Relaxed structures from a DFT study of these cases:
- HfCl4 adsorbed on a full inhibitor layer of hexanethiol (bound by HexSH → C6H13S* + ½ H2; 5.7 per nm²) on bare Ru(0001)
- the reaction [C6H13S]* + HfCl4 → Cl* + [C6H13S]HfCl3 at a full inhibitor layer of hexanethiol (bound by HexSH → C6H13S* + ½ H2; 5.7 per nm²) on bare Ru(0001)
- HfCl4 adsorbed on a full inhibitor layer of hexanethiol (bound by HexSH → C6H13S* + ½ H2; 5.7 per nm²), less one molecule per cell, on bare Ru(0001)
- the reaction [C6H13S]* + HfCl4 → Cl* + [C6H13S]HfCl3* at a full inhibitor layer of hexanethiol (bound by HexSH → C6H13S* + ½ H2; 5.7 per nm²), less one molecule per cell, on bare Ru(0001)
- the reaction HfCl4 → HfCl3* + Cl* at a full inhibitor layer of hexanethiol (bound by HexSH → C6H13S* + ½ H2; 5.7 per nm²), less one molecule per cell, on bare Ru(0001)

They can include metastable forms and reference structures, such as a clean host or a free molecule. Learned potentials proposed many of the starting structures, and made any amorphous part.

A slab (C54Cl4H117HfRu100S9), relaxed in r2SCAN+rVV10 with the first 50 atoms held:
285
Lattice="13.485 0 0 -6.7425 11.6784 0 0 0 35" pbc="T T F"
Ru 0 1.557 6
Ru 2.697 1.557 6
Ru 5.394 1.557 6
Ru 8.091 1.557 6
Ru 10.788 1.557 6
Ru -1.349 3.893 6
Ru 1.348 3.893 6
Ru 4.045 3.893 6
Ru 6.742 3.893 6
Ru 9.439 3.893 6
Ru -2.697 6.229 6
Ru 0 6.229 6
Ru 2.697 6.229 6
Ru 5.394 6.229 6
Ru 8.091 6.229 6
Ru -4.046 8.564 6
Ru -1.349 8.564 6
Ru 1.348 8.564 6
Ru 4.045 8.564 6
Ru 6.742 8.564 6
Ru -5.394 10.9 6
Ru -2.697 10.9 6
Ru 0 10.9 6
Ru 2.697 10.9 6
Ru 5.394 10.9 6
Ru 1.348 0.779 8.126
Ru 4.045 0.779 8.126
Ru 6.742 0.779 8.126
Ru 9.439 0.779 8.126
Ru 12.136 0.779 8.126
Ru 0 3.114 8.126
Ru 2.697 3.114 8.126
Ru 5.394 3.114 8.126
Ru 8.091 3.114 8.126
Ru 10.788 3.114 8.126
Ru -1.349 5.45 8.126
Ru 1.348 5.45 8.126
Ru 4.045 5.45 8.126
Ru 6.742 5.45 8.126
Ru 9.439 5.45 8.126
Ru -2.697 7.786 8.126
Ru 0 7.786 8.126
Ru 2.697 7.786 8.126
Ru 5.394 7.786 8.126
Ru 8.091 7.786 8.126
Ru -4.046 10.121 8.126
Ru -1.349 10.121 8.126
Ru 1.348 10.121 8.126
Ru 4.045 10.121 8.126
Ru 6.742 10.121 8.126
Ru -0.001 1.557 10.232
Ru 2.693 1.561 10.234
Ru 8.091 1.558 10.228
Ru 4.041 3.893 10.24
Ru 9.43 3.904 10.249
Ru -2.715 6.233 10.238
Ru 5.39 6.238 10.235
Ru -4.051 8.566 10.244
Ru -1.344 8.566 10.241
Ru 1.348 8.555 10.234
Ru 4.035 8.561 10.245
Ru 6.734 8.564 10.247
Ru -5.392 10.906 10.232
Ru -2.698 10.899 10.246
Ru 0.013 10.904 10.248
Ru 2.692 10.906 10.24
Ru 5.4 10.895 10.25
Ru 5.401 1.554 10.251
Ru 10.786 1.562 10.255
Ru -1.366 3.895 10.281
Ru 1.348 3.889 10.254
Ru 6.75 3.897 10.261
Ru 0 6.218 10.251
Ru 2.69 6.229 10.258
Ru 8.124 6.214 10.285
Ru 9.459 0.74 12.305
Ru 1.352 0.77 12.287
Ru 4.088 0.759 12.3
Ru 6.749 0.782 12.324
Ru 12.116 0.814 12.313
Ru -0.004 3.103 12.33
Ru 2.719 3.098 12.326
Ru 5.424 3.112 12.317
Ru 8.083 3.092 12.308
Ru 10.801 3.104 12.325
Ru 1.307 5.41 12.339
Ru 4.045 5.435 12.297
Ru -1.341 5.452 12.306
Ru 6.715 5.466 12.311
Ru -2.695 7.804 12.271
Ru 0.004 7.778 12.307
Ru 2.729 7.757 12.329
Ru 5.409 7.766 12.299
Ru 8.054 7.802 12.317
Ru -4.038 10.12 12.319
Ru -1.373 10.11 12.307
Ru 1.355 10.095 12.303
Ru 4.046 10.116 12.307
Ru 6.748 10.129 12.309
Ru 9.442 5.458 12.579
S 1.327 8.571 14.03
S 5.423 0.07 14.102
S 4.078 3.957 14.068
S -5.42 10.956 14.055
S 4.068 11.677 14.09
S 9.158 3.772 14.18
S -2.697 6.6 14.166
S 6.7 7.135 14.15
S 0.72 4.095 14.291
H -1.512 4.323 15.277
H 7.156 4.253 15.418
H -2.846 8.626 15.428
H 1.703 1.13 15.523
H 2.813 5.318 15.533
H -4.347 7.696 15.537
H 4.836 7.921 15.47
H 6.179 9.073 15.47
C 1.146 0.197 15.647
H 9.038 0.443 15.634
H 5.48 1.869 15.638
C -0.494 4.484 15.635
C -3.259 7.632 15.621
C 5.917 8.019 15.602
H 0.081 0.448 15.687
C 10.125 0.54 15.714
C 5.075 0.86 15.739
C 8.212 4.349 15.683
C 3.8 4.863 15.66
H 4.554 5.652 15.666
H 3.988 0.932 15.818
H 10.365 1.605 15.771
H 8.444 5.411 15.781
H -0.372 5.549 15.846
C 0.989 9.071 15.768
H -0.087 9.262 15.783
H 1.507 10.024 15.896
H -0.518 2.605 16.685
H 0.911 7.116 16.677
H 6.757 0.005 16.772
H 8.253 2.535 16.842
H 3.222 3.117 16.767
H 2.484 7.895 16.777
C 1.405 8.081 16.838
H 3.673 10.385 16.811
H -4.076 10.841 16.761
C 5.674 0.109 16.91
C -0.175 3.633 16.858
C 8.58 3.578 16.933
C 3.876 3.989 16.891
H -1.693 6.938 16.908
C -2.782 7.054 16.937
C 6.399 7.445 16.918
H -5.67 10.117 16.882
H -1.477 10.77 16.942
C -5.143 11.079 16.85
C 3.947 11.445 16.89
H 5.043 11.479 16.863
H 0.912 3.571 16.987
H 4.894 3.601 17.005
H 9.673 3.551 17.035
H 6.183 6.371 16.953
H 7.49 7.532 16.978
H -3.188 6.043 17.067
H -1.879 4.26 18.039
H -2.681 8.901 18.047
C 1.334 0.177 18.134
H 1.859 1.141 18.093
C -0.789 4.189 18.139
H 6.885 4.212 18.116
C 3.48 4.756 18.149
H 2.427 5.06 18.074
C -3.153 7.913 18.142
H 4.678 8.058 18.07
C 5.773 8.123 18.133
H 6.009 9.195 18.123
H 9.09 0.341 18.214
H 0.266 0.426 18.186
C 10.189 0.352 18.206
C 5.386 0.815 18.232
H 5.857 1.806 18.225
C 7.981 4.206 18.189
H 8.281 5.261 18.242
H 4.058 5.689 18.205
H -4.234 8.101 18.151
C 1.038 8.65 18.207
H -0.047 8.819 18.243
H 4.306 0.997 18.318
H 10.475 1.41 18.256
H -0.436 5.22 18.277
H 1.494 9.645 18.306
H -0.873 2.37 19.298
H 0.966 6.818 19.347
H 8.068 2.454 19.446
H 3.148 3.005 19.361
H 0.644 3.237 19.433
C -0.445 3.378 19.383
C 3.697 3.955 19.425
C 6.248 7.504 19.443
H 2.529 7.611 19.369
C 1.448 7.803 19.402
H -5.504 10.126 19.411
H 3.658 10.259 19.42
H -1.324 10.714 19.445
H -3.933 10.904 19.39
C -5.012 11.108 19.398
C 3.964 11.313 19.444
H 5.063 11.305 19.429
H 0.205 11.566 19.397
C 5.861 0.041 19.455
C 8.404 3.499 19.47
H 9.501 3.458 19.511
H 4.757 3.68 19.502
H -3.209 6.279 19.539
H 5.979 6.44 19.462
H -1.657 7.084 19.45
C -2.739 7.269 19.459
H 7.346 7.531 19.48
H 0.285 0.431 20.625
H -2.013 4.17 20.625
H 2.203 4.925 20.626
H 4.593 8.168 20.643
H -2.607 9.074 20.617
C 1.356 0.2 20.655
H 9.126 0.294 20.739
C 10.223 0.283 20.736
H 1.869 1.17 20.653
H 10.528 1.336 20.741
C -0.926 4.031 20.673
H 6.785 4.21 20.695
C 7.882 4.174 20.732
C 3.275 4.699 20.684
H -0.503 5.041 20.738
H 8.213 5.22 20.743
H 3.783 5.671 20.712
C -3.099 8.096 20.685
C 5.689 8.191 20.682
H -4.176 8.305 20.678
C 1.086 8.479 20.72
H 0.007 8.675 20.733
H 5.963 9.252 20.659
C 5.515 0.735 20.767
H 4.429 0.889 20.816
H 5.957 1.738 20.769
H 1.566 9.465 20.755
H -1.001 2.24 21.9
C -0.562 3.241 21.922
C -5.067 11.127 21.937
H 7.99 2.438 22.03
H 3.074 2.951 21.955
H 0.522 3.12 22.008
C 8.332 3.476 22.008
C 3.572 3.925 21.96
H 5.866 6.51 22.043
H 0.987 6.698 21.96
H -1.64 7.219 22.03
C -2.715 7.416 21.992
H 2.555 7.499 21.985
C 6.171 7.559 21.98
H 7.263 7.585 22.049
C 1.477 7.676 21.953
H -5.582 10.163 21.976
H 3.668 10.226 22.027
H -1.226 10.652 22.038
H -3.996 10.941 22.046
C 3.991 11.27 21.992
H 5.085 11.275 22.028
H 0.322 11.49 21.974
C -0.761 11.642 21.993
H 9.424 3.462 22.081
H 4.645 3.738 22.067
H -3.228 6.455 22.097
H 1.34 0.036 22.798
H -0.913 3.736 22.83
H 3.236 4.464 22.848
H 10.373 0.086 22.896
H 5.734 0.489 22.917
H 7.945 3.975 22.898
H -2.975 8.028 22.857
H 5.772 8.078 22.854
H 1.196 8.196 22.872
Cl 3.329 1.349 24.714
Cl -0.426 0.748 24.958
Cl -4.764 9.46 25.031
Hf 1.667 0.002 25.586
Cl 1.791 0.157 27.877

A slab (C54Cl4H117HfRu100S9), relaxed in r2SCAN+rVV10 with the first 50 atoms held:
285
Lattice="13.485 0 0 -6.7425 11.6784 0 0 0 35" pbc="T T F"
Ru 0 1.557 6
Ru 2.697 1.557 6
Ru 5.394 1.557 6
Ru 8.091 1.557 6
Ru 10.788 1.557 6
Ru -1.349 3.893 6
Ru 1.348 3.893 6
Ru 4.045 3.893 6
Ru 6.742 3.893 6
Ru 9.439 3.893 6
Ru -2.697 6.229 6
Ru 0 6.229 6
Ru 2.697 6.229 6
Ru 5.394 6.229 6
Ru 8.091 6.229 6
Ru -4.046 8.564 6
Ru -1.349 8.564 6
Ru 1.348 8.564 6
Ru 4.045 8.564 6
Ru 6.742 8.564 6
Ru -5.394 10.9 6
Ru -2.697 10.9 6
Ru 0 10.9 6
Ru 2.697 10.9 6
Ru 5.394 10.9 6
Ru 1.348 0.779 8.126
Ru 4.045 0.779 8.126
Ru 6.742 0.779 8.126
Ru 9.439 0.779 8.126
Ru 12.136 0.779 8.126
Ru 0 3.114 8.126
Ru 2.697 3.114 8.126
Ru 5.394 3.114 8.126
Ru 8.091 3.114 8.126
Ru 10.788 3.114 8.126
Ru -1.349 5.45 8.126
Ru 1.348 5.45 8.126
Ru 4.045 5.45 8.126
Ru 6.742 5.45 8.126
Ru 9.439 5.45 8.126
Ru -2.697 7.786 8.126
Ru 0 7.786 8.126
Ru 2.697 7.786 8.126
Ru 5.394 7.786 8.126
Ru 8.091 7.786 8.126
Ru -4.046 10.121 8.126
Ru -1.349 10.121 8.126
Ru 1.348 10.121 8.126
Ru 4.045 10.121 8.126
Ru 6.742 10.121 8.126
Ru -0.001 1.562 10.226
Ru 2.697 1.564 10.241
Ru 5.396 1.552 10.245
Ru 8.084 1.554 10.231
Ru 4.043 3.896 10.235
Ru 9.431 3.901 10.247
Ru -2.712 6.232 10.236
Ru 5.389 6.236 10.241
Ru -4.046 8.57 10.236
Ru -1.34 8.566 10.229
Ru 1.351 8.556 10.232
Ru 4.036 8.562 10.247
Ru 6.735 8.562 10.246
Ru -5.389 10.907 10.231
Ru -2.691 10.901 10.249
Ru 2.691 10.904 10.247
Ru 5.399 10.901 10.248
Ru 10.784 1.563 10.256
Ru -1.362 3.893 10.284
Ru 1.348 3.89 10.258
Ru 6.753 3.896 10.263
Ru 0.002 6.223 10.256
Ru 2.693 6.231 10.257
Ru 8.125 6.214 10.284
Ru 0.003 10.901 10.251
Ru 9.453 0.742 12.322
Ru 1.34 0.77 12.286
Ru 4.089 0.76 12.318
Ru 6.774 0.792 12.279
Ru 12.118 0.813 12.312
Ru 0.004 3.105 12.336
Ru 2.72 3.092 12.325
Ru 5.438 3.089 12.317
Ru 8.076 3.081 12.318
Ru 10.804 3.106 12.331
Ru 1.312 5.42 12.34
Ru 4.047 5.449 12.309
Ru -1.337 5.459 12.308
Ru 6.72 5.465 12.314
Ru -2.691 7.811 12.261
Ru 0.003 7.791 12.312
Ru 2.733 7.761 12.333
Ru 5.412 7.763 12.302
Ru 8.059 7.804 12.311
Ru -4.05 10.122 12.311
Ru -1.359 10.146 12.325
Ru 1.336 10.129 12.315
Ru 4.055 10.115 12.308
Ru 6.736 10.127 12.301
Ru 9.453 5.48 12.562
S 4.126 3.926 14.019
S 1.363 8.576 14.008
S -5.422 10.941 14.046
S 10.814 0.031 14.09
S 9.204 3.781 14.146
S 6.725 7.113 14.144
S -2.663 6.599 14.151
S 0.77 4.099 14.287
S -1.976 11.302 14.288
H 0.3 11.469 15.141
H 6.178 1.33 15.319
C 6.092 0.245 15.436
H -1.427 4.138 15.361
H -2.835 8.64 15.394
H 6.097 9.036 15.432
H 2.13 0.985 15.47
H 7.282 4.281 15.483
H 4.837 7.792 15.474
C 1.363 0.22 15.621
H -4.283 7.642 15.59
C -3.19 7.63 15.619
C 5.909 7.97 15.588
H 0.389 0.719 15.657
C 8.35 4.39 15.689
C -0.429 4.473 15.652
H 8.578 5.456 15.746
H 9.264 0.624 15.812
C 10.356 0.656 15.764
H 10.664 1.705 15.753
C 4.05 4.483 15.769
H 4.764 5.308 15.832
H -0.455 5.559 15.761
C 1.29 8.882 15.818
H 3.036 4.88 15.88
H 0.247 9.149 16.017
H 1.916 9.765 15.979
H 1.166 6.824 16.445
H 2.791 7.489 16.468
H 3.696 2.531 16.588
H 5.38 3.036 16.638
C 1.743 7.724 16.685
H -0.029 2.701 16.804
C 4.35 3.391 16.774
H -1.351 10.447 16.816
H -4.098 10.627 16.769
C -5.108 11.046 16.84
C -1.079 11.511 16.838
H 5.331 11.486 16.752
H 8.471 2.611 16.891
C 8.786 3.659 16.939
C 0.075 3.787 16.914
C -2.625 7.091 16.915
H -1.53 7.093 16.86
C 6.449 7.457 16.905
H 7.534 7.609 16.94
H -5.8 10.196 16.867
H 3.864 10.541 16.931
C 4.249 11.569 16.908
H 9.882 3.65 16.995
H 1.153 3.972 17.017
H -2.917 6.041 17.043
H 6.296 6.373 16.97
H 4.742 0.365 17.104
H 0.903 11.228 17.636
C 6.708 0.043 17.926
H 2.105 1.097 18.04
H 6.942 1.111 18.023
H -2.705 8.929 18.042
C 1.485 0.192 18.114
H -1.703 4.078 18.115
C -3.059 7.895 18.137
H 4.72 8.054 18.051
C 5.813 8.13 18.116
H 6.04 9.203 18.105
H 0.45 0.552 18.187
C 10.705 0.593 18.234
H 11.187 1.58 18.225
C 4.158 3.894 18.202
C -0.622 4.253 18.188
H 7.128 4.312 18.158
C 8.225 4.316 18.198
H 8.519 5.374 18.214
H -4.154 7.957 18.172
C 1.57 8.093 18.156
H 9.629 0.79 18.313
H 3.107 4.169 18.348
H 4.731 4.821 18.342
H -0.504 5.339 18.284
H 0.509 8.309 18.342
H 2.104 9.033 18.355
H 1.532 6.09 18.96
H 3.112 6.846 19.009
H 4.052 1.934 19.089
H 5.643 2.668 19.169
C 2.042 7.043 19.152
H -0.731 10.101 19.153
C 4.57 2.886 19.265
H -3.836 10.82 19.34
C -0.498 11.168 19.269
H -0.287 2.497 19.393
C -0.082 3.574 19.441
H -1.45 7.23 19.405
C -2.546 7.293 19.439
C 6.295 7.518 19.426
H 7.393 7.531 19.45
H -5.461 10.169 19.419
C -4.894 11.11 19.379
H 5.481 11.266 19.392
H 8.36 2.598 19.49
C 8.69 3.645 19.483
H 9.788 3.61 19.497
H 1.014 3.663 19.461
H -2.899 6.256 19.524
H 6.012 6.457 19.458
H 3.896 10.529 19.499
C 4.411 11.5 19.467
H -1.44 11.652 19.559
H 1.465 10.871 20.084
C 0.519 11.337 20.387
H 7.477 0.726 20.515
C 1.584 0.237 20.644
H 2.131 1.186 20.589
C 1.788 7.476 20.591
H 4.666 8.225 20.638
H -2.56 9.092 20.612
H 6.066 9.273 20.64
H 0.523 0.51 20.678
H 11.427 1.539 20.722
C 4.279 3.364 20.681
H -1.748 4.094 20.697
C -0.653 4.149 20.731
C 8.191 4.342 20.742
H 7.094 4.367 20.727
H 8.513 5.391 20.725
H 0.709 7.613 20.731
C -2.96 8.074 20.679
H -4.052 8.181 20.692
C 5.763 8.22 20.666
C 10.885 0.587 20.757
H 9.824 0.853 20.797
H 3.2 3.525 20.788
H 4.742 4.348 20.831
H -0.413 5.217 20.781
H 2.237 8.464 20.752
H 1.881 5.503 21.478
H 3.405 6.385 21.534
H 4.297 1.415 21.626
C 2.321 6.493 21.621
H -0.143 9.676 21.613
H 5.849 2.25 21.675
C 4.767 2.395 21.746
C 0.055 10.746 21.711
H -3.716 10.913 21.92
C -4.778 11.174 21.917
H -0.441 2.395 21.998
C -0.144 3.446 21.983
H 0.948 3.472 22.034
C 8.673 3.675 22.022
H 5.951 6.529 22.017
H -1.403 7.308 21.983
C -2.492 7.42 21.971
C 6.249 7.58 21.957
H 7.341 7.606 22.017
H -5.343 10.24 22.008
H 5.59 11.254 22.028
C 4.523 11.496 22.014
H 8.337 2.635 22.075
H 9.766 3.665 22.072
H -2.925 6.422 22.087
H 3.974 10.552 22.077
H -0.869 11.222 22.052
H 0.804 10.875 22.495
H 2.097 6.814 22.64
H 1.765 0.094 22.808
H 4.543 2.75 22.754
H -2.772 8.01 22.846
H 5.853 8.091 22.836
H 11.047 0.393 22.916
H -0.53 3.915 22.891
H 8.302 4.191 22.91
Cl 8.442 6.926 24.861
Cl -3.122 10.161 25.011
Cl 6.584 10.212 24.977
Hf -5.033 9.072 25.705
Cl -5.056 8.98 28.005

A slab (C54H117Ru100S9), relaxed in r2SCAN+rVV10 with the first 50 atoms held:
280
Lattice="13.485 0 0 -6.7425 11.6784 0 0 0 30" pbc="T T F"
Ru 0 1.557 6
Ru 2.697 1.557 6
Ru 5.394 1.557 6
Ru 8.091 1.557 6
Ru 10.788 1.557 6
Ru -1.349 3.893 6
Ru 1.348 3.893 6
Ru 4.045 3.893 6
Ru 6.742 3.893 6
Ru 9.439 3.893 6
Ru -2.697 6.229 6
Ru 0 6.229 6
Ru 2.697 6.229 6
Ru 5.394 6.229 6
Ru 8.091 6.229 6
Ru -4.046 8.564 6
Ru -1.349 8.564 6
Ru 1.348 8.564 6
Ru 4.045 8.564 6
Ru 6.742 8.564 6
Ru -5.394 10.9 6
Ru -2.697 10.9 6
Ru 0 10.9 6
Ru 2.697 10.9 6
Ru 5.394 10.9 6
Ru 1.348 0.779 8.126
Ru 4.045 0.779 8.126
Ru 6.742 0.779 8.126
Ru 9.439 0.779 8.126
Ru 12.136 0.779 8.126
Ru 0 3.114 8.126
Ru 2.697 3.114 8.126
Ru 5.394 3.114 8.126
Ru 8.091 3.114 8.126
Ru 10.788 3.114 8.126
Ru -1.349 5.45 8.126
Ru 1.348 5.45 8.126
Ru 4.045 5.45 8.126
Ru 6.742 5.45 8.126
Ru 9.439 5.45 8.126
Ru -2.697 7.786 8.126
Ru 0 7.786 8.126
Ru 2.697 7.786 8.126
Ru 5.394 7.786 8.126
Ru 8.091 7.786 8.126
Ru -4.046 10.121 8.126
Ru -1.349 10.121 8.126
Ru 1.348 10.121 8.126
Ru 4.045 10.121 8.126
Ru 6.742 10.121 8.126
Ru 0 1.562 10.226
Ru 2.697 1.563 10.241
Ru 5.396 1.552 10.245
Ru 8.083 1.554 10.231
Ru 4.043 3.896 10.235
Ru 9.431 3.902 10.247
Ru -2.712 6.233 10.237
Ru 5.389 6.236 10.242
Ru -4.046 8.57 10.237
Ru -1.34 8.566 10.229
Ru 1.351 8.556 10.232
Ru 4.036 8.562 10.247
Ru 6.734 8.563 10.247
Ru -5.389 10.907 10.232
Ru -2.691 10.901 10.249
Ru 2.691 10.904 10.246
Ru 5.399 10.901 10.248
Ru 10.783 1.563 10.256
Ru -1.363 3.892 10.284
Ru 1.348 3.89 10.258
Ru 6.753 3.897 10.263
Ru 0.002 6.223 10.255
Ru 2.693 6.231 10.257
Ru 8.125 6.213 10.284
Ru 0.003 10.901 10.251
Ru 9.452 0.741 12.322
Ru 1.34 0.769 12.287
Ru 4.088 0.76 12.318
Ru 6.774 0.792 12.278
Ru 12.117 0.813 12.312
Ru 0.004 3.105 12.337
Ru 2.719 3.092 12.324
Ru 5.438 3.089 12.317
Ru 8.076 3.082 12.318
Ru 10.804 3.106 12.331
Ru 1.312 5.419 12.34
Ru 4.047 5.448 12.308
Ru -1.337 5.458 12.306
Ru 6.719 5.465 12.314
Ru -2.69 7.81 12.261
Ru 0.002 7.79 12.311
Ru 2.733 7.761 12.333
Ru 5.412 7.764 12.303
Ru 8.059 7.805 12.311
Ru -4.05 10.122 12.312
Ru -1.359 10.146 12.325
Ru 1.336 10.128 12.315
Ru 4.055 10.114 12.307
Ru 6.736 10.126 12.302
Ru 9.453 5.48 12.562
S 4.123 3.924 14.018
S 1.361 8.575 14.007
S 10.814 0.033 14.088
S 9.205 3.782 14.144
S 6.724 7.113 14.146
S -5.421 10.941 14.051
S -2.67 6.606 14.157
S 0.765 4.103 14.289
S -1.972 11.305 14.288
H 0.308 11.479 15.129
H 6.181 1.337 15.311
C 6.1 0.253 15.429
H -1.434 4.156 15.355
H -2.861 8.655 15.385
H 6.094 9.033 15.439
H 2.129 1 15.461
H 7.285 4.282 15.483
H 4.834 7.789 15.476
C 1.367 0.232 15.621
C -0.435 4.486 15.65
H -4.299 7.644 15.59
C -3.206 7.643 15.616
C 5.906 7.967 15.592
H 0.391 0.724 15.659
H 10.68 1.716 15.743
C 8.353 4.392 15.687
H 8.58 5.458 15.743
H 9.276 0.64 15.816
C 10.368 0.668 15.761
C 4.047 4.481 15.768
H 4.758 5.31 15.831
H -0.457 5.572 15.756
C 1.293 8.881 15.818
H 3.032 4.875 15.88
H 0.251 9.147 16.018
H 1.918 9.765 15.978
H 1.166 6.825 16.448
H 2.794 7.483 16.458
H 3.7 2.528 16.585
H 5.382 3.037 16.633
C 1.749 7.723 16.683
H 5.346 11.497 16.743
H -0.056 2.714 16.809
C 4.352 3.389 16.771
H -1.336 10.454 16.811
H -4.081 10.653 16.77
C -5.092 11.067 16.845
C -1.063 11.518 16.832
H 8.479 2.613 16.889
C 8.791 3.662 16.937
C 0.06 3.8 16.915
C -2.633 7.116 16.914
H -1.538 7.126 16.856
C 6.445 7.451 16.909
H 7.531 7.591 16.94
H -5.779 10.213 16.881
H 3.877 10.556 16.932
C 4.265 11.583 16.904
H 9.887 3.655 16.993
H 1.139 3.974 17.019
H -2.917 6.064 17.048
H 6.281 6.369 16.977
H 4.759 0.372 17.104
H 0.921 11.231 17.622
C 6.729 0.048 17.916
H 2.126 1.122 18.036
H 6.965 1.116 18.012
H -2.72 8.957 18.035
C 1.504 0.22 18.115
H -1.716 4.107 18.115
C -3.071 7.923 18.133
H 4.727 8.068 18.064
C 5.821 8.133 18.123
H 6.059 9.203 18.107
H 0.47 0.582 18.186
C 10.727 0.612 18.229
H 11.216 1.596 18.217
C 4.162 3.89 18.2
C -0.634 4.277 18.187
H 7.131 4.315 18.153
C 8.229 4.317 18.196
H 8.525 5.375 18.215
H -4.166 7.982 18.165
C 1.588 8.095 18.154
H 9.652 0.816 18.308
H 3.109 4.163 18.348
H 4.732 4.819 18.338
H -0.51 5.363 18.277
H 0.531 8.322 18.347
H 2.133 9.03 18.347
H 1.542 6.091 18.956
H 3.125 6.84 19.005
H 4.059 1.933 19.091
C 2.056 7.042 19.148
H -0.716 10.109 19.143
H 5.651 2.665 19.159
C 4.579 2.885 19.262
C -0.474 11.174 19.26
H -0.306 2.525 19.399
C -0.096 3.601 19.443
C -2.561 7.327 19.44
H -1.464 7.271 19.413
C 6.302 7.517 19.432
H 7.401 7.513 19.447
H -5.444 10.201 19.424
H -3.82 10.854 19.351
C -4.878 11.143 19.385
H 5.498 11.282 19.392
H 8.355 2.597 19.484
C 8.69 3.642 19.479
H 9.788 3.6 19.493
H 1 3.685 19.461
H -2.908 6.288 19.523
H 6.005 6.46 19.468
H 3.912 10.548 19.492
C 4.428 11.517 19.462
H -1.41 11.665 19.556
H 1.491 10.858 20.065
C 0.551 11.332 20.373
H 7.519 0.719 20.501
C 1.593 0.269 20.649
H 2.145 1.216 20.601
C 1.805 7.475 20.587
H 4.694 8.259 20.648
H -2.592 9.124 20.615
H 6.114 9.277 20.646
H 0.533 0.55 20.671
H 11.446 1.553 20.724
C 4.297 3.366 20.678
H -1.758 4.131 20.701
C -0.663 4.183 20.732
C 8.194 4.339 20.739
H 7.098 4.369 20.725
H 8.521 5.386 20.722
H 0.726 7.611 20.73
C -2.995 8.106 20.673
H -4.086 8.216 20.665
C 5.79 8.231 20.673
H 2.253 8.464 20.748
C 10.895 0.605 20.75
H 9.837 0.881 20.78
H 3.218 3.527 20.792
H 4.76 4.35 20.822
H -0.42 5.252 20.776
H 1.9 5.504 21.477
H 3.425 6.383 21.524
H 4.319 1.421 21.63
C 2.342 6.493 21.616
H -0.125 9.677 21.598
H 5.873 2.253 21.662
C 4.793 2.399 21.742
C 0.087 10.744 21.698
H -3.73 10.939 21.944
C -4.792 11.201 21.926
H -0.454 2.435 22.006
C -0.151 3.485 21.985
H 0.942 3.504 22.028
C 8.676 3.668 22.018
H 5.932 6.539 22.026
H -1.465 7.362 22.021
C -2.554 7.452 21.975
C 6.262 7.581 21.966
H 7.354 7.578 22.027
H -5.357 10.267 22.005
H -0.829 11.231 22.043
H 5.575 11.257 22.036
C 4.511 11.508 22.011
H 8.335 2.631 22.07
H 9.769 3.652 22.065
H -2.968 6.444 22.066
H 3.953 10.569 22.062
H 0.841 10.862 22.479
H 2.124 6.815 22.636
H 1.738 0.119 22.816
H 4.579 2.759 22.751
H -2.877 8.028 22.844
H 5.879 8.104 22.845
H 11.026 0.404 22.911
H -0.528 3.96 22.892
H 8.309 4.185 22.907
